Relaxed structures: Zn0.0625Cd0.9375Se/Hg0.1875Cd0.0625Mg0.75Se on Zn0.125Cd0.875Se(001)

Each layer is strained to the substrate's lattice, and an alloy is one quasirandom cell.

Bulk Hg0.1875Cd0.0625Mg0.75Se, strained in its (001) plane (1 Cd, 3 Hg, 12 Mg and 16 Se atoms), relaxed in r2SCAN+rVV10:
32
Lattice="8.5659 0 0 0 8.5659 0 0 0 11.744" pbc="T T T"
Hg 0.033 0.004 0.711
Mg 4.281 0.001 0.694
Mg 4.28 4.281 0.701
Mg 0.001 4.282 0.752
Se 6.407 4.218 2.139
Se 2.23 0.01 2.243
Se 6.364 0.072 2.186
Se 2.155 4.272 2.173
Mg 2.166 6.401 3.609
Mg 2.171 2.166 3.662
Mg 6.391 2.165 3.676
Hg 6.368 6.422 3.669
Se 0.001 2.151 5.041
Se 0.06 6.41 5.087
Se 4.279 2.143 5.16
Se 4.184 6.419 5.21
Mg 4.282 0.006 6.621
Cd 0.007 4.265 6.63
Mg 4.283 4.274 6.617
Hg 0.012 0.008 6.651
Se 2.201 4.278 8.117
Se 6.371 4.28 8.104
Se 6.358 8.564 8.146
Se 2.218 0.004 8.163
Mg 6.404 6.402 9.549
Mg 2.158 2.16 9.557
Mg 6.408 2.16 9.554
Mg 2.156 6.404 9.552
Se 0.002 2.225 10.947
Se 4.281 2.144 11.011
Se 8.564 6.347 10.956
Se 4.282 6.42 11.018

A superlattice of the two layers (23 Cd, 5 Hg, 18 Mg, 48 Se and 2 Zn atoms), relaxed in r2SCAN:
96
Lattice="8.5659 0 0 0 8.5659 0 0 0 36.0042" pbc="T T T"
Zn 0.016 0.021 0.736
Cd 4.281 0.017 0.732
Cd 0.009 4.269 0.71
Cd 4.277 4.259 0.741
Se 6.54 0.004 2.147
Se 2.035 0.012 2.174
Se 2.136 4.272 2.279
Se 6.432 4.279 2.255
Cd 2.121 2.111 3.794
Cd 6.443 2.109 3.765
Cd 2.124 6.454 3.767
Cd 6.443 6.455 3.756
Se 4.29 2.134 5.317
Se 4.287 6.429 5.306
Se 8.563 6.423 5.338
Se 8.556 2.141 5.352
Cd 4.284 4.285 6.886
Cd 8.563 4.286 6.897
Cd 4.283 8.561 6.875
Cd 8.562 8.561 6.888
Se 2.141 8.565 8.426
Se 6.422 8.564 8.43
Se 2.134 4.283 8.46
Se 6.429 4.283 8.464
Cd 2.108 2.121 10.003
Cd 6.454 2.121 10.004
Cd 2.107 6.443 10.002
Cd 6.454 6.443 10.003
Se 4.281 2.135 11.507
Se 4.281 6.431 11.504
Se 8.564 2.024 11.617
Se 8.563 6.54 11.614
Cd 4.285 4.285 13.032
Cd 8.561 4.284 13.031
Cd 4.283 8.565 13.061
Zn 8.56 8.563 13.05
Se 2.022 8.559 14.476
Se 6.538 8.565 14.487
Se 2.143 4.29 14.566
Se 6.419 4.287 14.578
Cd 2.125 2.115 16.063
Cd 6.435 2.116 16.087
Cd 2.124 6.451 16.088
Cd 6.437 6.454 16.095
Se 4.27 2.121 17.624
Se 0.008 2.217 17.639
Se 4.277 6.437 17.645
Se 0.001 6.367 17.665
Mg 4.269 0.002 19.069
Mg 4.262 4.272 19.051
Hg 0.029 0.018 19.154
Mg 0.011 4.283 19.161
Se 6.388 4.197 20.504
Se 2.247 0.007 20.649
Se 6.335 0.069 20.581
Se 2.169 4.278 20.567
Mg 2.166 6.406 22.02
Hg 6.356 6.398 22.041
Mg 2.18 2.162 22.05
Mg 6.39 2.156 22.069
Se 0.005 2.16 23.422
Se 4.282 2.147 23.546
Se 0.049 6.409 23.471
Se 4.185 6.415 23.606
Hg 0.011 0.014 25.035
Mg 4.283 0.014 24.991
Cd 0.006 4.269 25.032
Mg 4.283 4.266 25.002
Se 2.23 0.005 26.544
Se 6.348 0.003 26.53
Se 2.211 4.28 26.509
Se 6.361 4.285 26.5
Mg 2.175 2.156 27.943
Mg 6.393 2.156 27.943
Mg 2.176 6.412 27.943
Mg 6.396 6.415 27.944
Se 0.006 2.238 29.299
Se 0.004 6.346 29.315
Se 4.28 2.162 29.422
Se 4.285 6.403 29.432
Hg 0.031 0.014 30.794
Mg 4.275 0.002 30.819
Mg 0.011 4.286 30.852
Mg 4.269 4.278 30.902
Se 2.212 0.005 32.345
Se 6.378 0.075 32.282
Se 6.45 4.205 32.287
Se 2.111 4.28 32.342
Mg 2.118 2.134 33.783
Mg 6.459 2.13 33.808
Mg 2.106 6.434 33.759
Hg 6.45 6.435 33.783
Se 4.283 2.144 35.162
Se 4.203 6.415 35.228
Se 0.012 2.027 35.27
Se 0.067 6.543 35.328
